Relaxed structures: Fm-3m Al(110) on Cmc21 ZrGeTe4(010)

4 cells of Al(110) on 1 of ZrGeTe4(010), with [001] along [100]; the film is strained by +0.4% and −1.4% in the plane and +0.6% along its normal. The learned potential PET-MAD placed the film on the substrate, for up to three pairs of terminations. DFT then relaxed up to 6 Å on each side of the interface, with the rest of the substrate held and the rest of the film rigid, and the same atoms of each slab alone.

The interface (Al36Ge6Te24Zr6), relaxed in r2SCAN+rVV10:
72
Lattice="3.9951 0 0 0 11.0912 0 0 0 50.4" pbc="T T F"
Te 0.006 10.726 6.806
Te 0.002 2.08 8.043
Te 1.993 8.044 8.4
Zr 1.999 0.023 8.926
Te 1.996 4.697 10.046
Ge 3.994 7.691 10.161
Ge 1.997 2.131 10.845
Te 0.003 10.258 10.964
Zr 0 5.552 12.071
Te 0 2.52 12.589
Te 1.998 7.613 12.921
Te 1.998 5.219 14.255
Te 1.998 10.764 14.848
Te 1.998 2.068 16.181
Te 0 8.065 16.513
Zr 0 0.006 17.031
Te 0 4.695 18.165
Ge 1.998 7.665 18.264
Ge 0 2.119 18.966
Te 1.998 10.241 19.065
Zr 1.998 5.552 20.199
Te 1.998 2.52 20.717
Te 0 7.613 21.049
Te 0 5.219 22.382
Te 0 10.764 22.975
Te 0 2.068 24.308
Te 1.998 8.065 24.641
Zr 1.998 0 25.13
Te 1.998 4.764 26.421
Ge 0 7.723 26.442
Ge 1.998 2.113 26.992
Te 0 10.291 27.164
Zr 0 5.601 28.47
Te 0 2.39 28.754
Te 1.998 7.759 29.253
Te 1.998 4.556 30.419
Al 2.002 8.441 32.078
Al 2.003 0.087 32.367
Al 2.003 2.782 32.457
Al 2.004 5.812 32.662
Al 0.006 9.804 33.625
Al 0.006 1.462 33.727
Al 0.006 7.164 33.724
Al 0.005 4.262 33.81
Al 2.003 0.096 35.175
Al 2.003 2.867 35.245
Al 2.003 8.459 35.171
Al 2.003 5.692 35.315
Al 0.006 1.484 36.62
Al 0.006 4.276 36.631
Al 0.006 9.828 36.593
Al 0.006 7.074 36.652
Al 2.003 0.121 38.105
Al 2.003 2.894 38.105
Al 2.003 5.667 38.105
Al 2.003 8.439 38.105
Al 0.005 1.504 39.55
Al 0.005 4.277 39.55
Al 0.005 7.05 39.55
Al 0.005 9.823 39.55
Al 2.004 0.116 40.926
Al 2.004 2.888 40.926
Al 2.004 5.661 40.926
Al 2.004 8.434 40.926
Al 0.007 1.496 42.402
Al 0.007 4.268 42.402
Al 0.007 7.041 42.402
Al 0.007 9.814 42.402
Al 2.006 0.107 43.73
Al 2.006 2.88 43.73
Al 2.006 5.652 43.73
Al 2.006 8.425 43.73

The strained slab of Fm-3m Al(110) alone (Al36), relaxed in r2SCAN+rVV10:
36
Lattice="3.9951 0 0 0 11.0912 0 0 0 25.6" pbc="T T F"
Al 2.006 0.141 7.152
Al 2.006 2.914 7.152
Al 2.006 5.686 7.152
Al 2.006 8.459 7.152
Al 0.008 1.527 8.447
Al 0.008 4.3 8.448
Al 0.008 7.073 8.447
Al 0.008 9.846 8.447
Al 2.006 0.143 9.922
Al 2.006 2.916 9.922
Al 2.006 5.688 9.922
Al 2.006 8.461 9.922
Al 0.008 1.53 11.32
Al 0.008 4.303 11.32
Al 0.008 7.076 11.32
Al 0.008 9.849 11.32
Al 2.006 0.147 12.79
Al 2.006 2.92 12.79
Al 2.006 5.692 12.79
Al 2.006 8.465 12.79
Al 0.007 1.53 14.235
Al 0.007 4.303 14.235
Al 0.007 7.076 14.235
Al 0.007 9.849 14.235
Al 2.006 0.141 15.611
Al 2.006 2.914 15.611
Al 2.006 5.687 15.611
Al 2.006 8.46 15.611
Al 0.009 1.522 17.088
Al 0.009 4.294 17.088
Al 0.009 7.067 17.088
Al 0.009 9.84 17.088
Al 2.008 0.133 18.416
Al 2.008 2.905 18.416
Al 2.008 5.678 18.416
Al 2.008 8.451 18.416
